Relaxed structures from a DFT study of a free-standing 0.78 nm diameter [100] nanowire of TaP (I41md); 10 atoms per repeat

They can include metastable forms, forms that only their symmetry keeps from distorting, and reference structures, such as a clean host or a free molecule. Many lattices were held, and may come from another functional.

A wire (5 P and 5 Ta atoms), relaxed in PBEsol:
10
Lattice="3.3248 0 0 0 17.9 0 0 -8.95 15.5018" pbc="T F F"
P 1.662 2.831 5.793
P 1.662 6.119 5.793
Ta 0 4.475 6.873
Ta 0 1.495 7.035
Ta 0 7.456 7.035
P 1.662 0.864 8.813
P 1.662 4.475 8.795
P 1.662 8.086 8.813
Ta 0 2.646 9.279
Ta 0 6.304 9.279

A wire (5 P and 5 Ta atoms), relaxed in r2SCAN:
10
Lattice="3.3248 0 0 0 17.9 0 0 -8.95 15.5018" pbc="T F F"
P 1.662 2.81 5.788
P 1.662 6.14 5.788
Ta 0 4.475 6.894
Ta 0 1.462 7.02
Ta 0 7.488 7.02
P 1.662 0.826 8.817
P 1.662 4.475 8.844
P 1.662 8.124 8.817
Ta 0 2.616 9.26
Ta 0 6.333 9.261
